Ba3Tl2O5Se (P4/mmm)

This crystal was derived from Ba3In2O5Se (P4/mmm; itself a constructed crystal) by replacing In by Tl.

We optimised the atoms and lattice with plane-wave r2SCAN in our DFT code, keeping the symmetry. For comparison we relaxed it with PBEsol (our DFT code) and the machine-learned potential SevenNet-0.

Computing times, on virtual CPUs of a shared AMD EPYC server
Method | k-points | One run
r2SCAN (our DFT code) | 6×6×2 | 34 s on 1 CPU
r2SCAN (VASP) | 6×6×2 | not given
PBEsol (our DFT code) | 6×6×2 | 24 s on 1 CPU
rMGGAC (VASP) | 6×6×2 | not given
LAK (VASP) | 6×6×2 | not given
HSE06 (VASP) | 4×4×1 | not given
SevenNet-0 | n/a | under 1 s on 1 CPU
One run is the wall time to compute the 11-atom cell from scratch, at fixed geometry with those k-points, plus any analysis of its bands, orbitals and charges, which differs between methods.

A machine-learned potential finds that this structure, once disturbed, distorts and gains at least 12 meV per atom.

Property | r2SCAN | PBEsol | SevenNet-0
Formation energy (eV/atom) | −1.848 | −1.693 | −1.672
Volume per atom (Å³) | 20.20 | 19.70 | 21.41
Bulk modulus (GPa) | n/a | 64 | n/a
Shear modulus (GPa) | n/a | 21 | n/a
Debye temperature from elasticity (K) | n/a | 209 | n/a
Highest TO phonon at Γ (cm⁻¹) | 587 | 571 | 474

It has no band gap in r2SCAN. The hybrid B1WC in the program VASP has no result, as it ends with partly filled bands, in which exact exchange at long range can trap a run.

At 0 K, r2SCAN finds it unstable, with imaginary vibration at the zone centre (down to 73i cm⁻¹).

data_Ba3Tl2O5Se
_symmetry_space_group_name_H-M 'P4/mmm'
_symmetry_Int_Tables_number 123
_cell_length_a 4.361
_cell_length_b 4.361
_cell_length_c 11.682
_cell_angle_alpha 90
_cell_angle_beta 90
_cell_angle_gamma 90
loop_
_atom_site_label
_atom_site_fract_x
_atom_site_fract_y
_atom_site_fract_z
O1 0.5 0.5 0
O2 0 0.5 0.2055
Se1 0.5 0.5 0.5
Tl1 0.5 0.5 0.1858
Ba1 0 0 0
Ba2 0 0 0.3447

Tl has 5 O at 2.17 to 2.19 Å.